Relaxed surfaces of TiTaLaO6 (Pna21)

Miller indices refer to the conventional cell with roughly a = 10.9 Å, b = 5.5 Å, c = 7.6 Å. A slab's termination, or an adsorbate's site, needn't be the most stable one. Unless it was free, the lattice is the bulk crystal's, which may come from another functional.

A (210) slab (12 La, 72 O, 12 Ta and 12 Ti atoms), relaxed in r2SCAN:
108
Lattice="7.5567 0 0 0 15.4803 0 0 0 26.855" pbc="T T F"
O 5.679 7.371 7.778
O 4.054 5.047 7.912
O 7.266 4.964 7.88
O 1.896 3.321 7.974
La 5.671 9.943 8.302
O 1.872 6.679 8.351
Ta 7.462 6.728 8.404
Ti 3.842 6.776 8.413
Ti 0.145 3.179 8.614
Ta 3.712 3.249 8.647
O 0.216 1.315 8.749
O 3.56 1.299 8.742
O 5.655 2.884 8.678
O 7.126 11.777 8.707
O 4.216 11.783 8.789
O 0.127 8.771 8.91
O 3.629 8.786 8.859
La 1.884 15.257 9.594
La 5.681 0.635 9.742
O 1.89 12.75 10.13
O 7.253 6.517 10.229
O 4.041 6.624 10.219
O 0.439 3.691 10.357
O 3.378 3.721 10.401
Ti 3.832 12.348 10.363
Ta 7.528 12.348 10.382
O 4.037 14.337 10.433
O 7.282 14.315 10.355
O 5.659 9.056 10.559
Ti 0.063 8.831 10.78
Ta 3.686 8.813 10.787
O 1.864 8.131 11.025
La 1.899 5.677 11.073
O 5.671 12.104 11.089
O 0.43 10.55 11.237
O 3.334 10.579 11.259
O 4.199 1.22 11.738
O 7.146 1.165 11.711
O 5.66 3.555 11.868
O 1.879 15.209 11.951
Ta 7.506 2.949 12.145
La 5.661 6.075 12.066
Ti 3.844 2.944 12.203
O 1.903 2.688 12.457
Ti 0.027 14.797 12.503
Ta 3.76 14.826 12.489
O 4.134 8.011 12.591
O 7.195 7.979 12.562
O 0.285 12.962 12.583
O 3.492 12.953 12.677
O 0.274 5.003 12.756
O 3.507 5.036 12.765
O 5.684 14.563 12.788
La 1.895 11.236 13.33
La 5.673 12.1 13.525
O 7.285 2.82 14.09
O 4.052 2.853 14.099
O 1.906 8.774 14.067
O 7.27 10.383 14.177
O 4.064 10.375 14.272
O 0.356 15.325 14.264
O 3.417 15.357 14.293
O 5.681 5.168 14.398
Ti 3.805 8.539 14.352
Ta 7.539 8.511 14.366
Ti 0.065 4.912 14.652
Ta 3.727 4.908 14.71
La 1.882 1.782 14.789
O 5.657 8.127 14.904
O 1.882 4.301 14.987
O 0.42 6.636 15.117
O 3.368 6.691 15.144
O 4.208 12.787 15.618
O 7.112 12.757 15.596
La 5.677 2.179 15.782
O 1.893 11.232 15.766
O 5.643 15.206 15.83
Ti 3.842 14.506 16.075
Ta 7.465 14.523 16.068
O 1.881 14.281 16.296
O 0.259 8.999 16.422
O 7.156 4.135 16.454
O 4.217 4.165 16.498
O 3.504 9.021 16.5
Ti 0.054 10.988 16.492
Ta 3.75 10.988 16.473
O 0.263 1.232 16.636
O 3.474 1.339 16.626
O 5.668 10.587 16.725
La 1.902 7.221 17.113
La 5.662 8.08 17.261
O 3.906 14.566 17.945
O 7.407 14.551 17.996
O 3.994 6.541 18.106
O 7.339 6.557 18.113
O 0.438 11.553 18.066
O 3.348 11.559 18.148
Ta 7.49 4.607 18.208
Ti 3.923 4.677 18.241
O 1.876 4.972 18.177
Ti 0.064 1.08 18.442
Ta 3.684 1.128 18.451
O 5.65 1.177 18.504
La 1.893 13.394 18.553
O 0.276 2.809 18.943
O 5.675 4.535 18.881
O 3.488 2.892 18.975
O 1.901 0.485 19.077

A (210) slab with CO added as an adsorbate (1 C, 12 La, 73 O, 12 Ta and 12 Ti atoms), relaxed in r2SCAN with the first 54 atoms held:
110
Lattice="7.5567 0 0 0 15.4803 0 0 0 26.855" pbc="T T F"
O 5.679 7.371 6.528
O 7.266 4.964 6.63
O 1.896 3.321 6.724
O 4.054 5.047 6.662
O 1.872 6.679 7.101
La 5.671 9.943 7.052
Ta 7.462 6.728 7.154
Ti 3.842 6.776 7.163
O 5.655 2.884 7.428
Ti 0.145 3.179 7.364
Ta 3.712 3.249 7.397
O 0.216 1.315 7.499
O 3.56 1.299 7.492
O 4.216 11.783 7.539
O 7.126 11.777 7.457
O 3.629 8.786 7.609
O 0.127 8.771 7.66
La 1.884 15.257 8.344
La 5.681 0.635 8.492
O 1.89 12.75 8.88
O 7.253 6.517 8.979
O 4.041 6.624 8.969
O 0.439 3.691 9.107
Ti 3.832 12.348 9.113
Ta 7.528 12.348 9.132
O 7.282 14.315 9.105
O 3.378 3.721 9.151
O 4.037 14.337 9.183
O 5.659 9.056 9.309
Ti 0.063 8.831 9.53
Ta 3.686 8.813 9.537
La 1.899 5.677 9.823
O 1.864 8.131 9.775
O 5.671 12.104 9.839
O 0.43 10.55 9.987
O 3.334 10.579 10.009
O 4.199 1.22 10.488
O 7.146 1.165 10.461
O 5.66 3.555 10.618
O 1.879 15.209 10.701
La 5.661 6.075 10.816
Ta 7.506 2.949 10.895
Ti 3.844 2.944 10.953
O 1.903 2.688 11.207
Ta 3.76 14.826 11.239
O 4.134 8.011 11.341
O 7.195 7.979 11.312
O 0.285 12.962 11.333
Ti 0.027 14.797 11.253
O 3.492 12.953 11.427
O 0.274 5.003 11.506
O 3.507 5.036 11.515
O 5.684 14.563 11.538
La 1.895 11.236 12.08
La 5.674 12.115 12.285
O 7.285 2.825 12.84
O 4.054 2.857 12.849
O 1.906 8.775 12.817
O 7.271 10.384 12.933
O 4.064 10.381 13.023
O 0.358 15.323 13.014
O 3.418 15.349 13.045
O 5.68 5.174 13.148
Ti 3.808 8.542 13.102
Ta 7.54 8.509 13.112
Ti 0.068 4.906 13.398
Ta 3.73 4.907 13.456
La 1.887 1.774 13.561
O 1.881 4.306 13.738
O 5.657 8.129 13.652
O 0.421 6.637 13.865
O 3.367 6.692 13.892
O 4.21 12.799 14.394
O 7.117 12.756 14.356
La 5.667 2.152 14.512
O 1.892 11.229 14.521
O 5.646 15.199 14.603
Ta 7.479 14.532 14.831
Ti 3.831 14.537 14.857
O 1.886 14.24 15.064
O 7.148 4.128 15.197
O 4.212 4.153 15.247
O 0.258 8.996 15.169
O 3.509 9.021 15.24
Ti 0.047 10.986 15.229
Ta 3.753 10.999 15.213
O 0.321 1.19 15.402
O 3.455 1.274 15.378
O 5.67 10.583 15.467
La 1.904 7.227 15.847
La 5.663 8.099 16.006
O 3.871 14.589 16.735
O 4.007 6.531 16.847
O 0.427 11.518 16.821
O 7.417 14.548 16.75
Ta 7.484 4.616 16.941
O 1.879 4.978 16.905
O 7.331 6.552 16.853
O 3.35 11.534 16.903
O 5.683 1.367 16.978
Ti 3.918 4.685 16.976
Ti 0.216 1.068 17.262
Ta 3.504 1.113 17.279
La 1.869 13.308 17.315
O 5.676 4.491 17.621
O 0.341 2.809 17.668
O 3.43 2.89 17.731
O 1.854 0.43 17.966
C 5.439 0.901 18.214
O 6.434 0.623 18.896

A (210) slab with CO added as an adsorbate (1 C, 12 La, 73 O, 12 Ta and 12 Ti atoms), relaxed in r2SCAN with the first 54 atoms held:
110
Lattice="7.5567 0 0 0 15.4803 0 0 0 26.855" pbc="T T F"
O 5.679 7.371 6.528
O 7.266 4.964 6.63
O 1.896 3.321 6.724
O 4.054 5.047 6.662
O 1.872 6.679 7.101
La 5.671 9.943 7.052
Ta 7.462 6.728 7.154
Ti 3.842 6.776 7.163
O 5.655 2.884 7.428
Ti 0.145 3.179 7.364
Ta 3.712 3.249 7.397
O 0.216 1.315 7.499
O 3.56 1.299 7.492
O 4.216 11.783 7.539
O 7.126 11.777 7.457
O 3.629 8.786 7.609
O 0.127 8.771 7.66
La 1.884 15.257 8.344
La 5.681 0.635 8.492
O 1.89 12.75 8.88
O 7.253 6.517 8.979
O 4.041 6.624 8.969
O 0.439 3.691 9.107
Ti 3.832 12.348 9.113
Ta 7.528 12.348 9.132
O 7.282 14.315 9.105
O 3.378 3.721 9.151
O 4.037 14.337 9.183
O 5.659 9.056 9.309
Ti 0.063 8.831 9.53
Ta 3.686 8.813 9.537
La 1.899 5.677 9.823
O 1.864 8.131 9.775
O 5.671 12.104 9.839
O 0.43 10.55 9.987
O 3.334 10.579 10.009
O 4.199 1.22 10.488
O 7.146 1.165 10.461
O 5.66 3.555 10.618
O 1.879 15.209 10.701
La 5.661 6.075 10.816
Ta 7.506 2.949 10.895
Ti 3.844 2.944 10.953
O 1.903 2.688 11.207
Ta 3.76 14.826 11.239
O 4.134 8.011 11.341
O 7.195 7.979 11.312
O 0.285 12.962 11.333
Ti 0.027 14.797 11.253
O 3.492 12.953 11.427
O 0.274 5.003 11.506
O 3.507 5.036 11.515
O 5.684 14.563 11.538
La 1.895 11.236 12.08
La 5.672 12.103 12.276
O 7.284 2.824 12.841
O 1.906 8.775 12.817
O 4.054 2.857 12.85
O 7.27 10.383 12.929
O 4.063 10.378 13.023
O 0.362 15.32 13.012
O 3.416 15.351 13.043
O 5.68 5.172 13.149
Ti 3.806 8.541 13.102
Ta 7.539 8.509 13.114
Ti 0.064 4.907 13.402
La 1.891 1.781 13.541
Ta 3.728 4.908 13.458
O 1.882 4.304 13.74
O 5.657 8.13 13.653
O 0.418 6.637 13.867
O 3.368 6.693 13.894
O 7.113 12.754 14.345
O 4.207 12.793 14.379
La 5.667 2.173 14.548
O 1.892 11.233 14.519
O 5.645 15.2 14.574
Ti 3.841 14.52 14.836
Ta 7.465 14.521 14.809
O 1.882 14.274 15.052
O 7.152 4.139 15.208
O 0.259 9 15.173
O 3.505 9.023 15.249
Ti 0.052 10.987 15.242
Ta 3.749 10.994 15.224
O 4.213 4.169 15.253
O 0.279 1.237 15.362
O 3.472 1.31 15.378
O 5.668 10.586 15.476
La 1.9 7.224 15.855
La 5.663 8.086 16.007
O 3.909 14.565 16.713
O 7.399 14.561 16.738
O 0.432 11.551 16.819
O 1.879 4.976 16.93
O 3.995 6.545 16.858
O 7.339 6.561 16.869
O 3.346 11.557 16.902
Ta 7.487 4.611 16.961
Ti 3.921 4.689 16.99
Ti 0.08 1.093 17.161
Ta 3.687 1.118 17.232
O 5.673 1.222 17.174
La 1.884 13.39 17.293
O 5.672 4.537 17.64
O 0.283 2.819 17.701
O 3.483 2.891 17.735
O 1.876 0.489 17.806
C 4.332 0.942 19.601
O 4.748 1.1 20.633

A (210) slab with CO added as an adsorbate (1 C, 12 La, 73 O, 12 Ta and 12 Ti atoms), relaxed in r2SCAN with the first 54 atoms held:
110
Lattice="7.5567 0 0 0 15.4803 0 0 0 26.855" pbc="T T F"
O 5.679 7.371 6.528
O 7.266 4.964 6.63
O 1.896 3.321 6.724
O 4.054 5.047 6.662
O 1.872 6.679 7.101
La 5.671 9.943 7.052
Ta 7.462 6.728 7.154
Ti 3.842 6.776 7.163
O 5.655 2.884 7.428
Ti 0.145 3.179 7.364
Ta 3.712 3.249 7.397
O 0.216 1.315 7.499
O 3.56 1.299 7.492
O 4.216 11.783 7.539
O 7.126 11.777 7.457
O 3.629 8.786 7.609
O 0.127 8.771 7.66
La 1.884 15.257 8.344
La 5.681 0.635 8.492
O 1.89 12.75 8.88
O 7.253 6.517 8.979
O 4.041 6.624 8.969
O 0.439 3.691 9.107
Ti 3.832 12.348 9.113
Ta 7.528 12.348 9.132
O 7.282 14.315 9.105
O 3.378 3.721 9.151
O 4.037 14.337 9.183
O 5.659 9.056 9.309
Ti 0.063 8.831 9.53
Ta 3.686 8.813 9.537
La 1.899 5.677 9.823
O 1.864 8.131 9.775
O 5.671 12.104 9.839
O 0.43 10.55 9.987
O 3.334 10.579 10.009
O 4.199 1.22 10.488
O 7.146 1.165 10.461
O 5.66 3.555 10.618
O 1.879 15.209 10.701
La 5.661 6.075 10.816
Ta 7.506 2.949 10.895
Ti 3.844 2.944 10.953
O 1.903 2.688 11.207
Ta 3.76 14.826 11.239
O 4.134 8.011 11.341
O 7.195 7.979 11.312
O 0.285 12.962 11.333
Ti 0.027 14.797 11.253
O 3.492 12.953 11.427
O 0.274 5.003 11.506
O 3.507 5.036 11.515
O 5.684 14.563 11.538
La 1.895 11.236 12.08
La 5.673 12.099 12.276
O 7.285 2.82 12.84
O 4.052 2.853 12.849
O 1.905 8.773 12.822
O 7.274 10.385 12.929
O 4.06 10.377 13.024
O 0.357 15.327 13.013
O 3.416 15.36 13.042
O 5.681 5.168 13.147
Ti 3.809 8.537 13.104
Ta 7.534 8.51 13.119
Ti 0.066 4.912 13.402
La 1.883 1.783 13.541
Ta 3.728 4.908 13.46
O 1.882 4.301 13.737
O 5.656 8.135 13.653
O 0.419 6.636 13.869
O 3.368 6.691 13.895
O 7.117 12.76 14.343
O 4.204 12.791 14.364
La 5.677 2.18 14.533
O 1.892 11.24 14.518
O 5.643 15.207 14.579
Ti 3.842 14.507 14.822
Ta 7.464 14.525 14.815
O 1.881 14.283 15.045
O 7.156 4.133 15.203
O 4.217 4.162 15.247
O 0.259 9.001 15.174
Ti 0.056 10.985 15.236
Ta 3.749 10.986 15.216
O 3.506 9.023 15.254
O 0.263 1.231 15.388
O 3.475 1.336 15.378
O 5.671 10.606 15.449
La 1.903 7.22 15.863
La 5.664 8.081 16.042
O 7.408 14.545 16.744
O 3.906 14.561 16.693
O 0.43 11.538 16.822
O 1.878 4.964 16.922
O 3.99 6.535 16.861
O 7.345 6.552 16.87
O 3.359 11.549 16.901
Ta 7.491 4.603 16.958
Ti 3.922 4.673 16.991
Ti 0.064 1.076 17.193
Ta 3.685 1.124 17.203
O 5.651 1.172 17.257
La 1.894 13.391 17.293
O 5.675 4.531 17.629
O 0.277 2.804 17.695
O 3.489 2.887 17.727
O 1.901 0.479 17.827
C 5.749 10.073 18.33
O 5.762 10.922 19.066

A (210) slab (12 La, 72 O, 12 Ta and 12 Ti atoms), relaxed in HSE06+D4 with the first 54 atoms held:
108
Lattice="7.5567 0 0 0 15.4803 0 0 0 26.855" pbc="T T F"
O 5.679 7.371 6.528
O 7.266 4.964 6.63
O 1.896 3.321 6.724
O 4.054 5.047 6.662
O 1.872 6.679 7.101
La 5.671 9.943 7.052
Ta 7.462 6.728 7.154
Ti 3.842 6.776 7.163
O 5.655 2.884 7.428
Ti 0.145 3.179 7.364
Ta 3.712 3.249 7.397
O 0.216 1.315 7.499
O 3.56 1.299 7.492
O 4.216 11.783 7.539
O 7.126 11.777 7.457
O 3.629 8.786 7.609
O 0.127 8.771 7.66
La 1.884 15.257 8.344
La 5.681 0.635 8.492
O 1.89 12.75 8.88
O 7.253 6.517 8.979
O 4.041 6.624 8.969
O 0.439 3.691 9.107
Ti 3.832 12.348 9.113
Ta 7.528 12.348 9.132
O 7.282 14.315 9.105
O 3.378 3.721 9.151
O 4.037 14.337 9.183
O 5.659 9.056 9.309
Ti 0.063 8.831 9.53
Ta 3.686 8.813 9.537
La 1.899 5.677 9.823
O 1.864 8.131 9.775
O 5.671 12.104 9.839
O 0.43 10.55 9.987
O 3.334 10.579 10.009
O 4.199 1.22 10.488
O 7.146 1.165 10.461
O 5.66 3.555 10.618
O 1.879 15.209 10.701
La 5.661 6.075 10.816
Ta 7.506 2.949 10.895
Ti 3.844 2.944 10.953
O 1.903 2.688 11.207
Ta 3.76 14.826 11.239
O 4.134 8.011 11.341
O 7.195 7.979 11.312
O 0.285 12.962 11.333
Ti 0.027 14.797 11.253
O 3.492 12.953 11.427
O 0.274 5.003 11.506
O 3.507 5.036 11.515
O 5.684 14.563 11.538
La 1.895 11.236 12.08
La 5.674 12.104 12.252
O 7.293 2.828 12.828
O 4.046 2.861 12.828
O 1.908 8.782 12.812
O 7.275 10.391 12.903
O 4.059 10.377 12.997
O 0.359 15.339 12.986
O 3.412 15.368 13.028
O 5.683 5.173 13.121
Ta 7.542 8.524 13.101
Ti 3.805 8.551 13.083
Ti 0.068 4.924 13.382
Ta 3.729 4.918 13.443
La 1.884 1.801 13.515
O 5.656 8.146 13.632
O 1.882 4.319 13.714
O 0.415 6.641 13.834
O 3.374 6.701 13.86
O 4.202 12.799 14.336
O 7.116 12.768 14.311
La 5.677 2.183 14.489
O 1.893 11.231 14.483
O 5.641 15.208 14.54
Ti 3.844 14.511 14.778
Ta 7.461 14.533 14.773
O 1.88 14.29 15.001
O 0.251 9.01 15.142
O 7.155 4.143 15.156
O 4.224 4.165 15.211
O 3.512 9.028 15.212
Ti 0.05 11 15.201
Ta 3.753 10.995 15.181
O 0.255 1.239 15.331
O 3.482 1.356 15.322
O 5.668 10.596 15.43
La 1.903 7.225 15.802
La 5.661 8.091 15.961
O 3.897 14.587 16.633
O 7.418 14.574 16.693
O 3.989 6.538 16.785
O 7.345 6.565 16.792
O 0.433 11.573 16.752
O 3.344 11.575 16.844
Ta 7.492 4.623 16.901
Ti 3.928 4.692 16.935
O 1.875 4.985 16.87
Ti 0.063 1.096 17.123
Ta 3.69 1.146 17.14
O 5.654 1.189 17.18
La 1.895 13.414 17.225
O 0.263 2.815 17.617
O 5.675 4.563 17.561
O 1.901 0.515 17.746
O 3.505 2.906 17.656

A (210) slab with CO added as an adsorbate (1 C, 12 La, 73 O, 12 Ta and 12 Ti atoms), relaxed in HSE06+D4 with the first 54 atoms held:
110
Lattice="7.5567 0 0 0 15.4803 0 0 0 26.855" pbc="T T F"
O 5.679 7.371 6.528
O 7.266 4.964 6.63
O 1.896 3.321 6.724
O 4.054 5.047 6.662
O 1.872 6.679 7.101
La 5.671 9.943 7.052
Ta 7.462 6.728 7.154
Ti 3.842 6.776 7.163
O 5.655 2.884 7.428
Ti 0.145 3.179 7.364
Ta 3.712 3.249 7.397
O 0.216 1.315 7.499
O 3.56 1.299 7.492
O 4.216 11.783 7.539
O 7.126 11.777 7.457
O 3.629 8.786 7.609
O 0.127 8.771 7.66
La 1.884 15.257 8.344
La 5.681 0.635 8.492
O 1.89 12.75 8.88
O 7.253 6.517 8.979
O 4.041 6.624 8.969
O 0.439 3.691 9.107
Ti 3.832 12.348 9.113
Ta 7.528 12.348 9.132
O 7.282 14.315 9.105
O 3.378 3.721 9.151
O 4.037 14.337 9.183
O 5.659 9.056 9.309
Ti 0.063 8.831 9.53
Ta 3.686 8.813 9.537
La 1.899 5.677 9.823
O 1.864 8.131 9.775
O 5.671 12.104 9.839
O 0.43 10.55 9.987
O 3.334 10.579 10.009
O 4.199 1.22 10.488
O 7.146 1.165 10.461
O 5.66 3.555 10.618
O 1.879 15.209 10.701
La 5.661 6.075 10.816
Ta 7.506 2.949 10.895
Ti 3.844 2.944 10.953
O 1.903 2.688 11.207
Ta 3.76 14.826 11.239
O 4.134 8.011 11.341
O 7.195 7.979 11.312
O 0.285 12.962 11.333
Ti 0.027 14.797 11.253
O 3.492 12.953 11.427
O 0.274 5.003 11.506
O 3.507 5.036 11.515
O 5.684 14.563 11.538
La 1.895 11.236 12.08
La 5.675 12.117 12.26
O 7.292 2.832 12.828
O 4.047 2.864 12.828
O 1.909 8.782 12.812
O 7.276 10.39 12.91
O 4.059 10.382 12.998
O 0.36 15.336 12.986
O 3.413 15.358 13.03
O 5.68 5.178 13.121
Ta 7.543 8.52 13.097
Ti 3.807 8.553 13.084
Ti 0.071 4.917 13.378
Ta 3.731 4.917 13.439
La 1.887 1.792 13.534
O 5.657 8.147 13.631
O 1.882 4.323 13.715
O 0.416 6.64 13.832
O 3.374 6.701 13.858
O 7.121 12.765 14.319
O 4.203 12.811 14.363
La 5.667 2.155 14.468
O 1.893 11.227 14.487
O 5.645 15.203 14.563
Ti 3.834 14.542 14.811
Ta 7.475 14.539 14.786
O 1.885 14.252 15.018
O 0.251 9.005 15.139
O 7.149 4.136 15.15
O 4.217 4.152 15.21
O 3.517 9.026 15.202
Ti 0.043 10.995 15.187
Ta 3.756 11.005 15.17
O 0.313 1.195 15.349
O 3.46 1.284 15.322
O 5.669 10.591 15.422
La 1.904 7.23 15.787
La 5.663 8.109 15.956
O 3.864 14.606 16.674
O 7.425 14.564 16.696
O 4.003 6.526 16.777
O 7.338 6.556 16.782
O 0.423 11.534 16.757
O 3.347 11.546 16.85
O 5.682 1.368 16.914
Ta 7.487 4.629 16.886
Ti 3.922 4.698 16.92
O 1.879 4.99 16.851
Ti 0.213 1.081 17.195
Ta 3.506 1.126 17.214
La 1.87 13.325 17.233
O 0.333 2.81 17.588
O 5.678 4.515 17.552
O 3.445 2.899 17.659
O 1.85 0.457 17.88
C 5.442 0.91 18.141
O 6.433 0.636 18.82
